Relaxed crystal structures

TlTaTeO6 (P312), relaxed in r2SCAN:
{"group": "P312", "cell": {"a": 5.312, "c": 6.165}, "sites": [["Tl", "1a", 0, 0, 0], ["Ta", "1d", "1/3", "2/3", 0.5], ["Te", "1f", "2/3", "1/3", 0.5], ["O", "6l", 0.3973, 0.0086, 0.6773]]}
